Relaxed point defects in Sr2MgCdAs2Se (P2/m)

Each is one defect in a periodic cell, named by the atoms that it adds and removes. Nearby atoms may have rearranged, and its site needn't be the most stable one. Unless it was free, the lattice is the bulk crystal's, which may come from another functional.

One Se vacancy (As24Cd12Mg12Se11Sr24), relaxed in r2SCAN:
83
Lattice="-5.1198 0 -11.059 -10.2397 -13.3214 -22.118 -5.135 0 22.1242" pbc="T T T"
Cd -14.07 -11.099 -26.656
Se -14.082 -11.105 -22.118
Se -10.24 -8.886 -22.118
Sr -11.529 -11.106 -20.338
As -9.005 -11.104 -18.414
As -12.744 -8.887 -18.391
As -9.005 -6.661 -18.405
Cd -14.095 -11.103 -17.587
Mg -10.213 -8.882 -17.511
Mg -12.833 -8.881 -15.672
Cd -16.639 -11.103 -15.584
Cd -8.951 -6.661 -15.591
As -14.04 -11.102 -14.774
As -10.3 -8.881 -14.795
Sr -7.698 -8.881 -12.889
Sr -7.698 -4.44 -12.889
Sr -11.517 -11.101 -12.844
Sr -11.517 -6.661 -12.844
Se -16.652 -11.105 -11.053
Se -12.807 -8.882 -11.056
Se -8.966 -6.661 -11.058
Se -5.12 -4.435 -11.059
Sr -14.097 -11.101 -9.268
Sr -6.411 -6.661 -9.275
Sr -6.409 -2.215 -9.279
Sr -10.232 -8.881 -9.223
Sr -10.232 -4.44 -9.223
As -3.885 -2.217 -7.355
As -11.574 -11.102 -7.338
As -15.314 -8.881 -7.316
As -11.572 -6.661 -7.337
As -7.624 -4.435 -7.332
Cd -16.664 -11.099 -6.515
Cd -8.971 -6.661 -6.531
Mg -5.093 -4.439 -6.452
Mg -5.093 0 -6.461
Mg -12.781 -8.881 -6.44
Mg -15.402 -8.882 -4.601
Mg -7.714 -4.441 -4.613
Cd -11.524 -6.661 -4.522
Cd -3.831 -2.222 -4.538
As -16.61 -11.104 -3.698
As -12.87 -8.887 -3.721
As -8.922 -6.661 -3.716
As -5.181 -4.44 -3.736
As -8.92 -2.22 -3.715
As -5.177 0 -3.739
Sr -14.085 -11.106 -1.774
Sr -10.263 -8.881 -1.83
Sr -14.083 -6.661 -1.778
Sr -10.263 -4.44 -1.83
Sr -6.398 -2.22 -1.785
Sr -2.59 0 -1.841
Se -11.529 -6.661 0.005
Se -7.687 -4.439 0.003
Se -3.842 -2.217 0
Sr -12.797 -8.881 1.836
Sr -8.977 -6.661 1.791
Sr -12.797 -4.44 1.836
Sr -8.977 -2.22 1.791
Sr -5.112 0 1.834
As -10.194 -4.44 3.743
As -6.455 -2.22 3.721
As -2.506 0 3.726
Cd -11.543 -6.661 4.538
Cd -3.855 -2.218 4.531
Mg -7.661 -4.441 4.619
Mg -7.663 0 4.618
Mg -2.592 0 6.447
Mg -10.282 -4.439 6.458
Cd -6.399 -2.218 6.534
As -7.751 -4.435 7.338
As -7.749 0 7.339
As -11.489 -6.661 7.353
As -11.49 -2.217 7.361
Sr -5.143 0 9.231
Sr -8.966 -2.215 9.285
Se -6.413 -2.217 11.065
Se -2.568 0 11.062
Sr -7.665 0 12.906
As -5.077 0 14.804
Cd -6.424 -2.222 15.603
Mg -5.162 0 17.526
